Relaxed point defects in Si2CuN3 (Cmc21)

Each is one defect in a periodic cell, named by the atoms that it adds and removes. Nearby atoms may have rearranged, and its site needn't be the most stable one. Unless it was free, the lattice is the bulk crystal's, which may come from another functional.

One interstitial N atom (Cu16N49Si32, charge -1), loosely relaxed in r2SCAN:
97
Lattice="0 -10.6034 0 -9.2139 -5.3017 0 0 -5.3017 -9.7326" pbc="T T T"
Cu -0.003 -12.51 -9.671
Si -6.17 -12.38 -9.731
Si -3.046 -12.381 -9.729
Cu 0 -7.222 -9.662
Cu -4.607 -15.179 -9.627
N -6.435 -17.784 -8.01
N -7.377 -15.14 -8.021
N -1.837 -15.141 -8.022
N -6.473 -12.483 -8.017
N -2.742 -12.482 -8.016
N -7.386 -9.839 -8.02
N -1.828 -9.841 -8.019
N -2.779 -7.18 -8.009
N -4.606 -9.333 -7.79
N -9.209 -17.266 -7.715
N -4.607 -14.585 -7.688
N -0.004 -6.66 -7.715
Si -7.66 -16.727 -7.317
Cu -4.608 -16.55 -7.268
Si -6.178 -14.058 -7.311
Si -3.036 -14.059 -7.311
Si -7.67 -11.426 -7.29
Si -1.544 -11.427 -7.289
Si -6.157 -8.785 -7.336
Si -3.056 -8.785 -7.335
Si -1.554 -6.122 -7.316
Cu -9.176 -19.221 -7.215
Cu -4.608 -11.255 -7.228
Cu -0.036 -8.612 -7.212
N -7.369 -16.635 -5.588
N -6.566 -13.93 -5.643
N -2.65 -13.93 -5.643
N -7.363 -11.34 -5.563
N -1.852 -11.344 -5.562
N -6.439 -8.706 -5.595
N -2.776 -8.706 -5.594
N -1.845 -6.033 -5.586
N -4.608 -6.67 -5.365
N -4.609 -11.824 -5.338
N -9.199 -9.226 -5.279
N -0.018 -9.228 -5.28
Cu -4.605 -15.458 -4.874
Si -7.666 -15.039 -4.887
Si -7.655 -9.768 -4.876
Si -1.561 -9.771 -4.876
Si -6.172 -7.121 -4.902
Si -3.044 -7.122 -4.901
Si -1.55 -4.435 -4.888
Cu -9.21 -12.58 -4.765
Cu -0.013 -12.575 -4.768
Si -6.122 -12.438 -4.839
Si -3.098 -12.442 -4.834
Cu -4.607 -9.89 -4.801
N -4.603 -14.017 -3.768
N -7.306 -15.135 -3.175
N -6.418 -7.206 -3.158
N -2.795 -7.206 -3.156
N -1.908 -4.532 -3.175
N -6.482 -12.455 -3.111
N -2.732 -12.452 -3.106
N -7.387 -9.829 -3.137
N -1.825 -9.829 -3.137
N -9.174 -17.238 -2.853
N -0.038 -6.63 -2.853
N -4.606 -9.365 -2.842
Si -5.986 -14.095 -2.535
Si -7.622 -6.095 -2.46
Si -1.592 -6.094 -2.46
Si -3.226 -3.491 -2.533
Cu -9.198 -13.912 -2.378
Si -7.697 -11.417 -2.434
Cu -4.607 -11.371 -2.388
Si -1.515 -11.417 -2.433
Si -6.15 -8.797 -2.442
Si -3.062 -8.798 -2.442
Cu -0.021 -3.311 -2.378
Cu -4.608 -6.353 -2.347
N -4.608 -4.45 -1.991
N -6.488 -13.923 -0.713
N -7.395 -11.303 -0.703
N -1.819 -11.303 -0.703
N -6.438 -8.666 -0.711
N -2.777 -8.666 -0.71
N -7.355 -5.997 -0.725
N -1.861 -6 -0.724
N -2.725 -3.32 -0.712
N -4.607 -11.825 -0.407
N -9.21 -9.181 -0.431
N -0.006 -9.176 -0.429
N -4.608 -6.537 -0.285
Cu -4.607 -4.442 -0.073
Si -7.662 -15.006 -0.031
Si -6.169 -12.375 -0.022
Si -7.67 -9.723 -0.012
Si -1.545 -9.723 -0.012
Si -1.553 -4.404 -0.03
Si -3.045 -1.771 -0.022

One interstitial N atom (Cu16N49Si32, charge -3), loosely relaxed in r2SCAN:
97
Lattice="0 -10.6034 0 -9.2139 -5.3017 0 0 -5.3017 -9.7326" pbc="T T T"
Si -7.676 -15.072 -9.72
Si -1.568 -15.048 -9.66
Si -3.044 -12.429 -9.727
Cu -4.611 -9.949 -9.66
Si -1.56 -9.759 -9.728
Cu -9.18 -17.872 -9.618
Cu -0.052 -7.284 -9.6
N -6.592 -12.585 -8.079
N -2.651 -12.532 -8.079
N -6.479 -17.803 -8.013
N -7.404 -15.161 -7.99
N -1.871 -15.105 -7.955
N -7.349 -9.876 -8.016
N -1.839 -9.842 -7.997
N -2.76 -7.173 -7.998
N -4.658 -14.745 -7.832
N -4.602 -9.203 -7.77
N -0.006 -11.968 -7.68
N -0.024 -6.642 -7.677
Si -7.675 -16.73 -7.289
Si -6.126 -14.071 -7.275
Si -7.657 -11.462 -7.306
Si -1.571 -11.449 -7.292
Si -6.18 -8.773 -7.317
Si -3.033 -8.751 -7.305
Si -1.573 -6.059 -7.29
Cu -4.597 -16.604 -7.17
Cu -9.197 -13.896 -7.174
Cu -0.165 -13.921 -7.17
Si -3.377 -13.84 -7.124
Cu -4.588 -10.966 -7.109
N -4.523 -12.62 -6.285
N -7.39 -16.658 -5.559
N -7.254 -11.363 -5.614
N -1.926 -11.349 -5.583
N -6.442 -8.679 -5.583
N -2.775 -8.669 -5.569
N -6.461 -14.046 -5.545
N -2.757 -14.026 -5.472
N -1.835 -6.047 -5.549
N -9.176 -9.283 -5.262
N -0.033 -9.261 -5.261
N -4.613 -6.548 -5.238
Si -7.681 -15.065 -4.853
Si -5.89 -12.401 -4.947
Si -3.286 -12.362 -4.884
Si -7.612 -9.816 -4.888
Si -1.592 -9.797 -4.87
Si -6.168 -7.1 -4.859
Cu -4.606 -15.151 -4.79
Cu -9.181 -12.602 -4.763
Cu -4.591 -9.648 -4.807
Si -3.054 -7.087 -4.85
Si -1.536 -4.461 -4.846
Cu -0.034 -12.633 -4.739
N -4.619 -11.508 -4.171
N -6.637 -12.649 -3.201
N -7.383 -15.205 -3.127
N -2.592 -12.61 -3.15
N -7.349 -9.897 -3.15
N -1.858 -9.876 -3.133
N -6.482 -7.218 -3.142
N -2.743 -7.201 -3.132
N -1.823 -4.585 -3.111
N -9.204 -17.285 -2.822
N -4.605 -14.633 -2.819
N -4.605 -9.161 -2.782
N -0.018 -6.689 -2.83
Si -6.183 -14.098 -2.454
Si -7.653 -11.501 -2.469
Si -1.555 -11.473 -2.432
Si -6.168 -8.797 -2.437
Si -3.048 -8.782 -2.424
Cu -9.195 -8.666 -2.361
Si -7.667 -6.157 -2.427
Si -1.548 -6.146 -2.421
Si -3.031 -3.484 -2.441
Cu -4.62 -11.418 -2.252
Cu -0.024 -8.66 -2.33
Cu -4.604 -5.957 -2.292
N -6.454 -14.011 -0.701
N -7.395 -11.358 -0.71
N -1.832 -11.339 -0.685
N -6.488 -8.707 -0.722
N -2.746 -8.695 -0.709
N -7.376 -6.045 -0.706
N -1.849 -6.037 -0.701
N -2.774 -3.397 -0.686
N -4.616 -11.889 -0.383
N -0.009 -9.228 -0.384
N -4.618 -6.604 -0.378
N -0.011 -3.924 -0.406
Si -6.179 -12.418 -0.012
Cu -4.584 -9.89 -0.025
Si -6.185 -7.138 -0.002
Si -7.67 -4.466 0.001
Si -3.049 -1.799 0

One interstitial N atom (Cu16N49Si32, charge -2, atomic moments summing to 0.9 μB), loosely relaxed in r2SCAN:
97
Lattice="0 -10.6034 0 -9.2139 -5.3017 0 0 -5.3017 -9.7326" pbc="T T T"
Cu -4.589 -15.236 -9.702
Si -7.683 -15.072 -9.716
Si -1.569 -15.045 -9.652
Si -6.189 -12.438 -9.728
Si -3.045 -12.426 -9.721
Cu -4.611 -9.95 -9.664
Si -7.673 -9.771 -9.727
Si -1.558 -9.762 -9.725
Cu -9.183 -17.872 -9.618
Cu -0.051 -7.287 -9.596
N -6.593 -12.584 -8.07
N -2.654 -12.527 -8.07
N -6.46 -17.799 -8.014
N -7.41 -15.164 -7.987
N -7.351 -9.874 -8.01
N -1.832 -9.84 -7.992
N -2.779 -7.168 -8
N -1.885 -15.098 -7.944
N -4.662 -14.736 -7.813
N -4.6 -9.216 -7.771
N -0.001 -11.976 -7.68
N -0.034 -6.636 -7.678
Si -7.672 -16.735 -7.291
Si -6.147 -14.081 -7.278
Si -7.666 -11.461 -7.305
Si -1.562 -11.449 -7.292
Si -6.174 -8.776 -7.32
Si -3.036 -8.752 -7.308
Si -1.583 -6.059 -7.288
Cu -4.602 -16.61 -7.181
Cu -0.146 -13.93 -7.172
Cu -0.012 -8.594 -7.181
Si -3.343 -13.865 -7.13
Cu -4.584 -10.989 -7.139
N -4.516 -12.627 -6.271
N -7.395 -16.661 -5.555
N -7.257 -11.367 -5.606
N -1.914 -11.349 -5.575
N -6.43 -8.679 -5.58
N -2.784 -8.669 -5.566
N -6.473 -14.043 -5.542
N -2.737 -14.022 -5.463
N -1.835 -6.05 -5.543
N -9.167 -9.28 -5.261
N -0.038 -9.252 -5.259
N -4.614 -6.534 -5.238
Si -5.895 -12.407 -4.984
Si -7.691 -15.067 -4.856
Si -3.258 -12.369 -4.905
Si -7.607 -9.813 -4.885
Si -1.592 -9.79 -4.867
Si -6.165 -7.094 -4.859
Si -3.06 -7.084 -4.85
Cu -4.604 -15.139 -4.785
Cu -9.186 -12.582 -4.789
Cu -0.03 -12.619 -4.759
Cu -4.601 -9.567 -4.823
Si -1.521 -4.465 -4.844
N -4.609 -11.443 -4.288
N -7.388 -15.191 -3.126
N -6.511 -12.592 -3.145
N -2.697 -12.565 -3.102
N -7.347 -9.896 -3.146
N -1.862 -9.876 -3.129
N -6.46 -7.221 -3.133
N -2.767 -7.207 -3.123
N -1.812 -4.579 -3.107
N -4.601 -14.653 -2.812
N 0 -11.994 -2.833
N -0.007 -6.706 -2.846
N -4.608 -9.288 -2.703
Si -7.653 -11.497 -2.462
Si -6.172 -14.114 -2.439
Si -1.555 -11.468 -2.422
Cu -4.628 -11.377 -2.407
Si -6.177 -8.801 -2.418
Si -3.045 -8.789 -2.407
Cu -9.207 -8.667 -2.361
Si -7.672 -6.159 -2.427
Si -1.541 -6.155 -2.421
Si -3.035 -3.502 -2.427
Cu -0.017 -8.662 -2.32
Cu -4.603 -5.982 -2.291
N -6.453 -14.015 -0.694
N -7.391 -11.354 -0.712
N -1.839 -11.333 -0.683
N -6.493 -8.707 -0.709
N -2.747 -8.695 -0.697
N -7.382 -6.047 -0.707
N -1.843 -6.042 -0.701
N -2.777 -3.4 -0.679
N -4.618 -11.892 -0.462
N -0.011 -9.229 -0.379
N -4.62 -6.607 -0.373
N -0.013 -3.923 -0.409
Si -6.175 -12.417 -0.017
Si -3.056 -1.797 -0.005

One interstitial Cu atom (Cu17N48Si32, charge +1), loosely relaxed in r2SCAN:
97
Lattice="0 -10.6034 0 -9.2139 -5.3017 0 0 -5.3017 -9.7326" pbc="T T T"
Cu -9.196 -12.585 -9.667
Cu -0.023 -12.586 -9.665
Cu -4.608 -9.906 -9.657
Cu -4.607 -14.547 -9.473
N -6.447 -17.834 -8.013
N -7.375 -15.178 -8.026
N -1.845 -15.18 -8.026
N -6.443 -12.517 -8.004
N -2.776 -12.517 -8.003
N -7.393 -9.869 -8.012
N -1.828 -9.871 -8.012
N -2.773 -7.231 -8.013
N 0 -12.005 -7.741
N -4.61 -9.357 -7.727
N -0.005 -6.704 -7.742
N -4.61 -14.687 -7.584
Si -7.67 -16.767 -7.326
Cu -4.613 -16.687 -7.267
Si -6.178 -14.115 -7.302
Si -3.042 -14.116 -7.302
Si -7.679 -11.458 -7.319
Si -1.541 -11.458 -7.32
Si -6.157 -8.819 -7.311
Si -3.063 -8.82 -7.311
Si -1.549 -6.165 -7.327
Cu -9.213 -19.268 -7.236
Cu -4.615 -11.308 -7.23
Cu -0.008 -8.663 -7.234
N -7.397 -16.669 -5.594
N -6.474 -14.03 -5.582
N -2.749 -14.031 -5.582
N -7.392 -11.362 -5.591
N -1.83 -11.364 -5.591
N -6.432 -8.714 -5.579
N -2.79 -8.714 -5.578
N -1.823 -6.067 -5.595
N -4.611 -11.908 -5.293
N -9.201 -9.225 -5.294
N -0.021 -9.226 -5.294
N -4.611 -6.571 -5.29
Si -7.697 -15.087 -4.891
Si -6.189 -12.446 -4.921
Si -3.032 -12.447 -4.921
Si -7.658 -9.773 -4.892
Si -1.564 -9.774 -4.892
Si -6.162 -7.112 -4.9
Si -3.059 -7.112 -4.899
Si -1.524 -4.485 -4.891
Cu -9.194 -17.863 -4.81
Cu -4.608 -15.232 -4.784
Cu -0.028 -7.257 -4.812
Cu -4.609 -9.988 -4.739
N -7.423 -15.198 -3.155
N -6.524 -12.594 -3.19
N -2.694 -12.595 -3.19
N -7.362 -9.88 -3.156
N -1.859 -9.881 -3.157
N -6.471 -7.192 -3.168
N -2.749 -7.191 -3.167
N -1.797 -4.597 -3.156
N -9.2 -12.03 -2.85
N -0.018 -12.026 -2.851
N -4.61 -9.212 -2.875
N -4.609 -14.676 -2.846
Cu -4.608 -12.32 -2.802
Si -7.668 -11.465 -2.451
Si -1.552 -11.465 -2.452
Si -6.196 -8.754 -2.472
Si -3.023 -8.755 -2.472
Si -6.203 -14.183 -2.445
Cu -9.197 -8.692 -2.381
Cu -0.017 -8.699 -2.384
Si -7.699 -6.169 -2.446
Si -1.52 -6.17 -2.446
Cu -4.607 -6.052 -2.382
Si -3.015 -3.582 -2.445
Cu -4.611 -10.545 -1.556
N -6.472 -14.035 -0.719
N -7.339 -11.35 -0.729
N -1.882 -11.352 -0.73
N -6.459 -8.672 -0.723
N -2.764 -8.672 -0.723
N -7.402 -6.056 -0.714
N -1.819 -6.058 -0.714
N -2.749 -3.432 -0.718
N -4.611 -11.961 -0.387
N -9.202 -9.236 -0.434
N -0.02 -9.235 -0.435
N -4.611 -6.552 -0.429
Si -6.179 -12.458 -0.008
Si -7.661 -9.771 -0.02
Si -1.561 -9.772 -0.02
Si -6.167 -7.083 -0.005
Si -3.055 -7.083 -0.004
Si -7.695 -4.476 -0.007
Si -1.527 -4.477 -0.007
Si -3.043 -1.855 -0.008

One interstitial Si atom (Cu16N48Si33, charge +4), loosely relaxed in r2SCAN:
97
Lattice="0 -10.6034 0 -9.2139 -5.3017 0 0 -5.3017 -9.7326" pbc="T T T"
Si -6.206 -17.76 -9.726
Cu -9.156 -12.622 -9.653
Cu -0.065 -12.625 -9.653
Si -3.023 -7.154 -9.726
Cu -4.607 -14.624 -9.558
N -6.436 -17.827 -8.007
N -7.381 -15.173 -8.028
N -1.842 -15.172 -8.025
N -6.395 -12.501 -7.995
N -2.831 -12.5 -7.997
N -7.407 -9.86 -8.021
N -1.821 -9.861 -8.021
N -2.793 -7.221 -8.005
N -0.006 -12.008 -7.76
N -0.005 -6.708 -7.758
N -4.613 -9.392 -7.73
N -4.612 -14.718 -7.63
Cu -4.623 -11.372 -7.537
Si -7.68 -16.763 -7.335
Cu -4.615 -16.738 -7.312
Si -6.167 -14.134 -7.317
Si -3.058 -14.132 -7.316
Si -1.542 -11.45 -7.348
Si -7.685 -11.449 -7.347
Si -6.16 -8.825 -7.328
Si -3.068 -8.824 -7.327
Si -1.545 -6.159 -7.334
Cu 0 -13.953 -7.238
Cu -0.034 -8.656 -7.246
N -7.41 -16.664 -5.6
N -6.475 -14.016 -5.596
N -2.753 -14.018 -5.594
N -7.391 -11.319 -5.621
N -1.833 -11.321 -5.622
N -6.405 -8.705 -5.585
N -2.823 -8.706 -5.585
N -1.818 -6.063 -5.6
N -9.207 -9.199 -5.289
N -0.021 -9.203 -5.297
N -4.614 -6.488 -5.263
Si -6.297 -12.442 -4.963
Si -2.929 -12.442 -4.966
Si -7.704 -15.081 -4.911
Cu -4.611 -9.764 -4.927
Si -7.663 -9.736 -4.898
Si -1.565 -9.738 -4.898
Si -6.165 -7.094 -4.916
Si -3.062 -7.095 -4.915
Si -1.524 -4.48 -4.91
Cu -9.168 -17.835 -4.84
N -4.613 -11.93 -4.828
Cu -0.056 -7.25 -4.83
Cu -4.611 -15.329 -4.472
N -7.388 -15.198 -3.173
N -6.507 -12.515 -3.165
N -2.723 -12.514 -3.167
N -7.371 -9.854 -3.164
N -1.856 -9.856 -3.164
N -6.452 -7.194 -3.173
N -2.775 -7.196 -3.172
N -1.844 -4.598 -3.173
Si -4.615 -12.31 -3.11
N -4.612 -14.094 -2.866
N -0.014 -12.005 -2.886
N -4.614 -9.301 -2.875
N 0 -6.696 -2.884
Si -6.195 -8.761 -2.478
Si -3.032 -8.763 -2.477
Si -7.691 -6.169 -2.451
Si -6.291 -14.14 -2.407
Si -7.715 -11.403 -2.436
Si -1.514 -11.406 -2.438
Cu -9.185 -8.626 -2.363
Cu -0.034 -8.629 -2.371
Cu -4.615 -6.33 -2.443
Si -1.538 -6.17 -2.449
Si -2.934 -3.539 -2.404
Cu -4.628 -10.706 -1.664
N -6.488 -14.043 -0.701
N -7.324 -11.336 -0.738
N -1.904 -11.336 -0.739
N -6.415 -8.69 -0.719
N -2.813 -8.691 -0.719
N -7.411 -6.066 -0.72
N -1.82 -6.066 -0.718
N -2.739 -3.435 -0.7
N -9.19 -9.249 -0.467
N -0.04 -9.247 -0.47
N -4.615 -6.505 -0.465
N -4.615 -11.989 -0.381
Si -7.652 -9.767 -0.014
Si -1.576 -9.767 -0.014
Si -6.162 -7.077 -0.023
Si -3.068 -7.077 -0.023
Cu -4.622 -4.55 -0.005
Si -7.727 -4.488 -0.006
Si -1.503 -4.488 -0.006

One interstitial Si atom (Cu16N48Si33, charge +3, atomic moments summing to 0.8 μB), loosely relaxed in r2SCAN:
97
Lattice="0 -10.6034 0 -9.2139 -5.3017 0 0 -5.3017 -9.7326" pbc="T T T"
Si -6.188 -17.72 -9.702
Cu -9.186 -12.587 -9.674
Cu -0.035 -12.588 -9.674
Si -3.042 -7.115 -9.702
Cu -4.614 -14.774 -9.537
N -6.481 -17.837 -7.994
N -7.394 -15.178 -8.033
N -1.833 -15.178 -8.034
N -6.392 -12.507 -8.002
N -2.835 -12.507 -8.002
N -7.394 -9.863 -8.026
N -1.836 -9.864 -8.027
N -2.748 -7.233 -7.993
N -9.204 -12.019 -7.754
N -0.022 -12.018 -7.756
N -4.614 -9.366 -7.742
N -4.613 -14.712 -7.606
Cu -4.618 -11.332 -7.49
Si -7.672 -11.451 -7.357
Si -1.555 -11.451 -7.358
Si -7.7 -16.768 -7.329
Cu -4.618 -16.724 -7.255
Si -6.17 -14.138 -7.327
Si -3.056 -14.138 -7.326
Cu -9.213 -13.985 -7.253
Si -6.163 -8.817 -7.323
Si -3.066 -8.817 -7.323
Si -1.527 -6.165 -7.329
Cu -0.02 -13.982 -7.249
N -7.414 -16.669 -5.596
N -6.493 -14.034 -5.613
N -2.735 -14.033 -5.613
N -7.388 -11.321 -5.633
N -1.84 -11.321 -5.635
N -6.404 -8.71 -5.582
N -2.826 -8.709 -5.582
N -1.814 -6.067 -5.596
N -9.2 -9.206 -5.291
N -0.03 -9.208 -5.296
N -4.614 -6.503 -5.253
Si -6.308 -12.463 -4.982
Si -2.92 -12.463 -4.983
Si -7.713 -15.088 -4.909
N -4.614 -11.967 -4.904
Cu -4.613 -9.854 -4.874
Si -7.654 -9.744 -4.897
Si -1.575 -9.745 -4.899
Si -6.171 -7.103 -4.906
Si -3.057 -7.102 -4.906
Si -1.517 -4.486 -4.908
Cu -9.165 -17.853 -4.822
Cu -0.057 -7.255 -4.82
Cu -4.615 -15.341 -4.471
N -7.385 -15.202 -3.172
N -6.566 -12.556 -3.223
N -2.661 -12.554 -3.224
N -7.365 -9.859 -3.163
N -1.861 -9.859 -3.164
N -6.464 -7.193 -3.171
N -2.764 -7.192 -3.17
N -1.846 -4.601 -3.172
Si -4.615 -12.288 -3.147
N -4.613 -14.094 -2.905
N -0.007 -11.999 -2.873
N -4.613 -9.232 -2.876
N -0.006 -6.694 -2.874
Si -7.706 -11.419 -2.451
Si -1.522 -11.419 -2.451
Si -6.187 -8.758 -2.467
Si -3.038 -8.758 -2.467
Si -6.289 -14.125 -2.427
Cu -9.177 -8.643 -2.372
Cu -0.047 -8.646 -2.379
Cu -4.613 -6.282 -2.415
Si -7.686 -6.167 -2.444
Si -1.542 -6.166 -2.444
Si -2.938 -3.521 -2.426
Cu -4.615 -10.741 -1.694
N -6.454 -14.004 -0.712
N -7.34 -11.338 -0.741
N -1.889 -11.338 -0.742
N -6.438 -8.68 -0.717
N -2.79 -8.68 -0.717
N -7.393 -6.046 -0.718
N -1.837 -6.047 -0.718
N -2.774 -3.398 -0.711
N -9.212 -9.232 -0.46
N -0.017 -9.231 -0.462
N -4.615 -6.508 -0.458
N -4.615 -11.821 -0.164
Si -7.67 -9.761 -0.026
Si -1.559 -9.761 -0.026
Si -6.158 -7.084 -0.023
Si -3.071 -7.084 -0.023
Cu -4.617 -4.553 -0.026
Si -7.697 -4.465 -0.012
Si -1.533 -4.466 -0.012

N in place of one Cu atom (Cu15N49Si32, charge -2), loosely relaxed in r2SCAN:
96
Lattice="0 -10.6034 0 -9.2139 -5.3017 0 0 -5.3017 -9.7326" pbc="T T T"
Si -7.704 -15.143 -9.692
Cu 0.001 -12.931 -9.672
Si -6.171 -12.469 -9.727
Si -1.509 -9.842 -9.692
Si -3.043 -7.168 -9.725
Cu -4.633 -15.284 -9.612
Cu -4.58 -9.983 -9.61
Cu 0.001 -7.306 -9.632
N -9.212 -16.76 -8.638
N -6.505 -17.829 -8.029
N -7.364 -15.158 -7.959
N -1.882 -15.222 -8.032
N -6.446 -12.535 -7.992
N -2.71 -12.527 -8.028
N -7.33 -9.921 -8.032
N -1.85 -9.859 -7.961
N -2.766 -7.233 -7.991
N -4.587 -14.626 -7.699
N -9.213 -12.014 -7.698
N -4.625 -9.321 -7.7
Si -7.847 -16.811 -7.379
Si -1.367 -11.51 -7.379
Si -6.144 -14.117 -7.289
Si -3.016 -14.101 -7.324
Si -7.663 -11.46 -7.307
Si -6.197 -8.798 -7.325
Si -3.068 -8.815 -7.288
Si -1.548 -6.157 -7.308
Cu -4.654 -16.612 -7.236
Cu -9.212 -14.018 -7.242
Cu -4.562 -11.307 -7.233
N -0.001 -12.418 -6.825
N -7.319 -16.617 -5.559
N -6.437 -13.994 -5.558
N -2.759 -13.996 -5.584
N -7.391 -11.35 -5.57
N -1.894 -11.317 -5.557
N -6.457 -8.695 -5.585
N -2.778 -8.692 -5.557
N -1.824 -6.05 -5.571
N -4.622 -11.871 -5.28
N 0 -9.221 -5.259
N -4.593 -6.572 -5.282
N -0.001 -3.906 -5.138
Si -7.652 -15.073 -4.874
Cu -0.004 -12.496 -4.938
Si -6.166 -12.411 -4.872
Si -3.063 -12.403 -4.888
Si -7.673 -9.754 -4.872
Si -1.561 -9.772 -4.874
Si -6.152 -7.102 -4.889
Si -3.049 -7.11 -4.872
Si -1.542 -4.453 -4.873
Cu -4.586 -15.209 -4.789
Cu -4.628 -9.9 -4.795
Cu 0.001 -7.26 -4.765
N -1.874 -4.575 -3.151
N -7.385 -15.179 -3.13
N -6.452 -12.535 -3.149
N -2.782 -12.535 -3.142
N -7.339 -9.875 -3.15
N -1.827 -9.878 -3.13
N -6.431 -7.235 -3.143
N -2.762 -7.233 -3.148
N -9.213 -17.324 -2.918
N -4.615 -14.656 -2.834
N -4.597 -9.356 -2.836
N 0.001 -6.67 -2.815
Si -1.549 -11.482 -2.455
Si -7.662 -6.181 -2.455
Si -6.167 -14.117 -2.438
Si -7.642 -11.444 -2.438
Si -6.15 -8.823 -2.415
Si -3.046 -8.817 -2.438
Cu 0 -8.62 -2.364
Si -1.571 -6.143 -2.438
Si -3.062 -3.522 -2.414
Cu 0 -3.352 -2.36
Cu -4.568 -11.306 -2.324
Cu -4.643 -6.004 -2.328
N -7.243 -11.319 -0.773
N -1.971 -6.019 -0.772
N -6.458 -14.03 -0.713
N -1.84 -11.405 -0.721
N -6.457 -8.741 -0.685
N -2.758 -8.728 -0.712
N -7.375 -6.103 -0.721
N -2.755 -3.438 -0.685
N -0.001 -9.409 -0.483
N 0 -3.925 -0.464
N -4.59 -11.934 -0.398
N -4.626 -6.63 -0.4
Si -6.159 -12.437 -0.01
Si -1.57 -9.825 0
Si -3.056 -7.135 -0.01
Si -7.646 -4.523 0

N in place of one Cu atom (Cu15N49Si32, charge -4), loosely relaxed in r2SCAN:
96
Lattice="0 -10.6034 0 -9.2139 -5.3017 0 0 -5.3017 -9.7326" pbc="T T T"
Si -7.878 -15.261 -9.638
Cu -4.713 -15.27 -9.624
Cu -0.002 -12.886 -9.6
Cu -4.486 -9.969 -9.62
Si -1.318 -9.974 -9.628
Cu -0.002 -7.266 -9.608
N -9.208 -16.49 -8.854
N -6.55 -17.82 -8.061
N -2.668 -12.52 -8.056
N -1.896 -15.223 -8.041
N -6.453 -12.532 -8.005
N -7.317 -9.919 -8.044
N -2.757 -7.232 -8.004
N -7.373 -15.141 -7.943
N -1.84 -9.847 -7.939
N -4.583 -14.598 -7.708
N -9.212 -11.989 -7.691
N -4.63 -9.292 -7.708
Si -7.91 -16.789 -7.365
Si -6.151 -14.109 -7.296
Si -3.007 -14.079 -7.338
Si -7.654 -11.454 -7.313
Si -1.317 -11.491 -7.349
Si -6.208 -8.773 -7.341
Si -3.061 -8.809 -7.295
Si -1.558 -6.154 -7.312
Cu -4.665 -16.565 -7.21
Cu -9.205 -13.982 -7.226
Cu -4.549 -11.258 -7.204
N -0.002 -12.298 -6.675
N -7.173 -16.55 -5.62
N -6.446 -13.981 -5.567
N -2.755 -13.992 -5.598
N -7.357 -11.359 -5.59
N -2.047 -11.249 -5.615
N -6.462 -8.69 -5.601
N -2.768 -8.679 -5.566
N -1.858 -6.06 -5.589
N -4.634 -11.894 -5.275
N -0.001 -9.249 -5.255
N -4.583 -6.592 -5.278
N -0.002 -4.071 -5.228
Si -7.64 -15.096 -4.895
Si -6.17 -12.422 -4.882
Si -3.063 -12.399 -4.898
Si -7.672 -9.77 -4.899
Si -1.576 -9.793 -4.892
Si -6.156 -7.095 -4.903
Si -3.047 -7.121 -4.881
Si -1.544 -4.47 -4.898
Cu -9.212 -17.888 -4.757
Cu -4.578 -15.217 -4.796
Cu -4.641 -9.912 -4.801
Cu -0.001 -7.301 -4.763
N -6.455 -12.543 -3.164
N -7.337 -9.879 -3.179
N -2.762 -7.24 -3.161
N -1.878 -4.58 -3.177
N -7.376 -15.177 -3.14
N -2.784 -12.536 -3.143
N -1.838 -9.876 -3.139
N -6.43 -7.233 -3.146
N 0.001 -11.985 -2.877
N -4.604 -14.653 -2.843
N -4.609 -9.351 -2.845
N 0.001 -6.678 -2.829
Si -1.556 -11.476 -2.459
Si -7.639 -11.445 -2.461
Si -7.657 -6.173 -2.46
Si -1.574 -6.145 -2.46
Cu -0.01 -3.396 -2.502
Si -6.159 -14.118 -2.449
Si -6.169 -8.828 -2.398
Si -3.056 -8.817 -2.448
Cu -0.002 -8.637 -2.353
Si -3.045 -3.528 -2.393
Cu -4.549 -11.296 -2.317
Cu -4.658 -6 -2.322
N -7.21 -11.316 -0.822
N -1.997 -6.022 -0.818
N -6.459 -14.024 -0.73
N -1.851 -11.391 -0.727
N -6.468 -8.763 -0.68
N -2.761 -8.724 -0.727
N -7.364 -6.086 -0.729
N -2.745 -3.464 -0.678
N -9.213 -9.098 -0.573
N -4.581 -11.935 -0.389
N -0.003 -9.365 -0.441
N -4.632 -6.63 -0.39
Si -6.162 -12.429 -0.028
Si -1.577 -9.816 -0.005
Si -6.183 -7.194 -0.008
Si -3.053 -7.128 -0.025
Si -7.64 -4.511 -0.007
Si -3.03 -1.898 -0.006
